Relaxed structures from a DFT study of the gas-phase ligand exchange Ir(CH2CHCH2)(CO)3 + BH3 → IrH(CO)3 + BH2CH2CHCH2

They can include metastable forms and fragments. Learned potentials proposed many of the starting structures.

The products' complex (1 B, 6 C, 8 H, 1 Ir and 3 O atoms, singlet), relaxed in ωB97X-D3(BJ):
19
pbc="F F F"
Ir 0.662 0.871 0.155
C -1.256 -1.617 -0.354
H -1.764 -2.264 -1.083
H -1.012 -2.194 0.551
C -0.026 -0.981 -0.949
H -0.147 -0.674 -1.992
C 1.308 -1.112 -0.466
H 2.128 -1.041 -1.185
H 1.495 -1.801 0.364
C 0.236 0.185 1.962
O 0.009 -0.225 2.996
C -0.603 2.334 0.118
O -1.32 3.216 0.062
C 2.415 1.613 0.543
O 3.451 2.051 0.715
B -1.937 -0.217 -0.083
H -2.227 0.135 1.027
H 0.972 1.327 -1.363
H -2.384 0.394 -1.016

The reactants' complex (1 B, 6 C, 8 H, 1 Ir and 3 O atoms, singlet), relaxed in ωB97X-D3(BJ):
19
pbc="F F F"
Ir 0.117 0.318 0.606
C -1.338 -1.318 0.351
H -2.312 -1.068 -0.081
H -1.378 -1.914 1.267
C -0.241 -1.479 -0.546
H -0.364 -1.303 -1.615
C 1.061 -1.589 0.028
H 1.918 -1.546 -0.65
H 1.205 -2.206 0.919
C 0.335 -0.065 2.544
O 0.464 -0.247 3.658
C -1.187 1.735 0.585
O -1.988 2.543 0.579
C 1.65 1.414 0.203
O 2.579 2.025 -0.036
B -0.112 1.118 -1.768
H 0.791 0.518 -2.304
H -1.232 0.747 -2.032
H 0.032 2.316 -1.709
